Relaxed structures from a DFT study of CH2NH2 adsorbed on Co(0001)

They can include metastable forms and reference structures, such as a clean host or a free molecule. Learned potentials proposed many of the starting structures, and made any amorphous part.

A slab (CCo64H4N, net moment 103.4 μB), relaxed in rev-vdW-DF2 with the first 32 atoms held:
70
Lattice="9.913 0 0 -4.9565 8.5849 0 0 0 22.5" pbc="T T F"
Co 0 1.431 6
Co 2.478 1.431 6
Co 4.957 1.431 6
Co 7.435 1.431 6
Co -1.239 3.577 6
Co 1.239 3.577 6
Co 3.717 3.577 6
Co 6.196 3.577 6
Co -2.478 5.723 6
Co 0 5.723 6
Co 2.478 5.723 6
Co 4.957 5.723 6
Co -3.717 7.87 6
Co -1.239 7.87 6
Co 1.239 7.87 6
Co 3.717 7.87 6
Co 1.239 0.715 8.001
Co 3.717 0.715 8.001
Co 6.196 0.715 8.001
Co 8.674 0.715 8.001
Co 0 2.862 8.001
Co 2.478 2.862 8.001
Co 4.957 2.862 8.001
Co 7.435 2.862 8.001
Co -1.239 5.008 8.001
Co 1.239 5.008 8.001
Co 3.717 5.008 8.001
Co 6.196 5.008 8.001
Co -2.478 7.154 8.001
Co 0 7.154 8.001
Co 2.478 7.154 8.001
Co 4.957 7.154 8.001
Co 0.01 1.425 10.029
Co 2.491 1.437 10.045
Co 4.964 1.426 10.03
Co 7.444 1.427 10.038
Co -1.233 3.577 10.029
Co 6.207 3.576 10.028
Co -2.465 5.725 10.037
Co 0.018 5.721 10.047
Co 4.954 5.713 10.041
Co -3.705 7.868 10.036
Co -1.23 7.867 10.04
Co 1.245 7.865 10.031
Co 3.728 7.866 10.028
Co 1.252 3.577 10.057
Co 3.721 3.585 10.063
Co 2.492 5.71 10.062
Co 1.243 0.716 11.974
Co 3.725 0.718 11.977
Co 6.2 0.712 11.98
Co 8.678 0.71 11.978
Co -0.034 2.836 11.958
Co 4.988 2.835 11.952
Co 2.461 2.866 12.042
Co 7.437 2.858 11.98
Co -1.233 5.003 11.976
Co 1.238 4.982 12.041
Co 6.223 5.005 11.964
Co -2.466 7.156 11.983
Co 0.01 7.151 11.979
Co 2.475 7.185 11.953
Co 4.972 7.169 11.964
Co 3.763 5.03 12.069
C 2.268 4.161 13.719
N 3.509 4.882 14.043
H 2.279 3.135 14.146
H 1.381 4.678 14.146
H 4.21 4.316 14.528
H 3.364 5.771 14.529

A slab (CCo64H4N, net moment 103.5 μB), relaxed in rev-vdW-DF2 with the first 32 atoms held:
70
Lattice="9.913 0 0 -4.9565 8.5849 0 0 0 22.5" pbc="T T F"
Co 0 1.431 6
Co 2.478 1.431 6
Co 4.957 1.431 6
Co 7.435 1.431 6
Co -1.239 3.577 6
Co 1.239 3.577 6
Co 3.717 3.577 6
Co 6.196 3.577 6
Co -2.478 5.723 6
Co 0 5.723 6
Co 2.478 5.723 6
Co 4.957 5.723 6
Co -3.717 7.87 6
Co -1.239 7.87 6
Co 1.239 7.87 6
Co 3.717 7.87 6
Co 1.239 0.715 8.001
Co 3.717 0.715 8.001
Co 6.196 0.715 8.001
Co 8.674 0.715 8.001
Co 0 2.862 8.001
Co 2.478 2.862 8.001
Co 4.957 2.862 8.001
Co 7.435 2.862 8.001
Co -1.239 5.008 8.001
Co 1.239 5.008 8.001
Co 3.717 5.008 8.001
Co 6.196 5.008 8.001
Co -2.478 7.154 8.001
Co 0 7.154 8.001
Co 2.478 7.154 8.001
Co 4.957 7.154 8.001
Co 0.007 1.426 10.035
Co 2.487 1.435 10.042
Co 4.963 1.432 10.042
Co 7.443 1.426 10.035
Co -1.232 3.571 10.037
Co 1.254 3.567 10.047
Co 6.195 3.565 10.045
Co -2.47 5.719 10.032
Co 0.007 5.719 10.035
Co 2.497 5.711 10.043
Co 4.951 5.711 10.042
Co -3.708 7.865 10.034
Co -1.233 7.861 10.033
Co 1.244 7.864 10.036
Co 3.725 7.868 10.031
Co 3.725 3.583 10.072
Co 1.243 0.713 11.971
Co 3.722 0.673 11.955
Co 6.203 0.713 11.972
Co 8.68 0.72 11.978
Co 2.491 2.84 12.042
Co 4.952 2.842 12.042
Co 0.01 2.86 11.977
Co 7.435 2.859 11.978
Co -1.234 4.999 11.983
Co 1.218 5.016 11.956
Co 6.228 5.016 11.953
Co -2.477 7.148 11.981
Co 0.008 7.148 11.983
Co 2.476 7.169 11.964
Co 4.967 7.168 11.962
Co 3.724 5.058 12.082
C 3.734 3.275 13.723
N 3.734 4.709 14.05
H 2.835 2.769 14.141
H 4.62 2.763 14.157
H 2.894 5.029 14.538
H 4.576 5.026 14.537

A slab (CCo64H4N, net moment 103.2 μB), relaxed in rev-vdW-DF2 with the first 32 atoms held:
70
Lattice="9.913 0 0 -4.9565 8.5849 0 0 0 22.5" pbc="T T F"
Co 0 1.431 6
Co 2.478 1.431 6
Co 4.957 1.431 6
Co 7.435 1.431 6
Co -1.239 3.577 6
Co 1.239 3.577 6
Co 3.717 3.577 6
Co 6.196 3.577 6
Co -2.478 5.723 6
Co 0 5.723 6
Co 2.478 5.723 6
Co 4.957 5.723 6
Co -3.717 7.87 6
Co -1.239 7.87 6
Co 1.239 7.87 6
Co 3.717 7.87 6
Co 1.239 0.715 8.001
Co 3.717 0.715 8.001
Co 6.196 0.715 8.001
Co 8.674 0.715 8.001
Co 0 2.862 8.001
Co 2.478 2.862 8.001
Co 4.957 2.862 8.001
Co 7.435 2.862 8.001
Co -1.239 5.008 8.001
Co 1.239 5.008 8.001
Co 3.717 5.008 8.001
Co 6.196 5.008 8.001
Co -2.478 7.154 8.001
Co 0 7.154 8.001
Co 2.478 7.154 8.001
Co 4.957 7.154 8.001
Co 0.007 1.424 10.036
Co 2.483 1.425 10.039
Co 4.963 1.421 10.027
Co 7.44 1.44 10.041
Co -1.245 3.561 10.039
Co 1.244 3.573 10.037
Co 3.72 3.574 10.032
Co -2.487 5.71 10.045
Co 0.011 5.723 10.031
Co 2.486 5.723 10.039
Co -3.713 7.866 10.034
Co -1.233 7.862 10.035
Co 1.247 7.865 10.041
Co 3.722 7.862 10.04
Co 6.217 3.58 10.065
Co 4.978 5.711 10.055
Co 4.93 2.838 11.943
Co -1.201 5.015 11.941
Co 1.242 0.713 11.983
Co 3.716 0.708 11.979
Co 6.199 0.71 11.968
Co 8.673 0.72 11.977
Co 0.007 2.858 11.971
Co 2.475 2.857 11.983
Co 1.247 5.006 11.983
Co 3.704 5.005 11.969
Co -2.47 7.163 11.964
Co 0.004 7.156 11.985
Co 2.484 7.153 11.988
Co 4.954 7.162 11.976
Co 7.435 2.873 12.096
Co 6.195 5.006 12.086
C 7.091 3.342 14.006
N 6.4 4.65 14.057
H 6.464 2.564 14.462
H -1.852 3.392 14.518
H 5.486 4.607 14.516
H -2.953 5.384 14.499

A slab (CCo64H4N, net moment 103.3 μB), relaxed in rev-vdW-DF2 with the first 32 atoms held:
70
Lattice="9.913 0 0 -4.9565 8.5849 0 0 0 22.5" pbc="T T F"
Co 0 1.431 6
Co 2.478 1.431 6
Co 4.957 1.431 6
Co 7.435 1.431 6
Co -1.239 3.577 6
Co 1.239 3.577 6
Co 3.717 3.577 6
Co 6.196 3.577 6
Co -2.478 5.723 6
Co 0 5.723 6
Co 2.478 5.723 6
Co 4.957 5.723 6
Co -3.717 7.87 6
Co -1.239 7.87 6
Co 1.239 7.87 6
Co 3.717 7.87 6
Co 1.239 0.715 8.001
Co 3.717 0.715 8.001
Co 6.196 0.715 8.001
Co 8.674 0.715 8.001
Co 0 2.862 8.001
Co 2.478 2.862 8.001
Co 4.957 2.862 8.001
Co 7.435 2.862 8.001
Co -1.239 5.008 8.001
Co 1.239 5.008 8.001
Co 3.717 5.008 8.001
Co 6.196 5.008 8.001
Co -2.478 7.154 8.001
Co 0 7.154 8.001
Co 2.478 7.154 8.001
Co 4.957 7.154 8.001
Co 0.006 1.43 10.029
Co 7.445 1.43 10.029
Co -1.236 3.578 10.038
Co 1.256 3.567 10.043
Co 6.192 3.572 10.045
Co -2.473 5.72 10.04
Co 0.001 5.72 10.038
Co 2.482 5.719 10.028
Co 4.965 5.719 10.03
Co -3.71 7.865 10.03
Co -1.236 7.875 10.045
Co 1.245 7.861 10.029
Co 3.723 7.866 10.038
Co 2.492 1.437 10.061
Co 4.959 1.429 10.056
Co 3.718 3.562 10.061
Co 1.222 0.69 11.951
Co 3.747 0.72 12.042
Co 6.241 0.689 11.958
Co 8.683 0.711 11.979
Co 4.967 2.833 12.042
Co -0.017 2.86 11.966
Co 7.439 2.856 11.976
Co -1.242 5.01 11.986
Co 1.232 5.024 11.966
Co 3.731 5.036 11.951
Co 6.195 5.003 11.977
Co 2.486 7.148 11.979
Co 4.964 7.15 11.978
Co -2.474 7.157 11.977
Co 0.007 7.154 11.976
Co 2.44 2.884 12.067
C 3.955 2.01 13.726
N 2.71 2.728 14.04
H 3.946 0.986 14.158
H 4.837 2.531 14.157
H 2.01 2.16 14.524
H 2.85 3.617 14.526
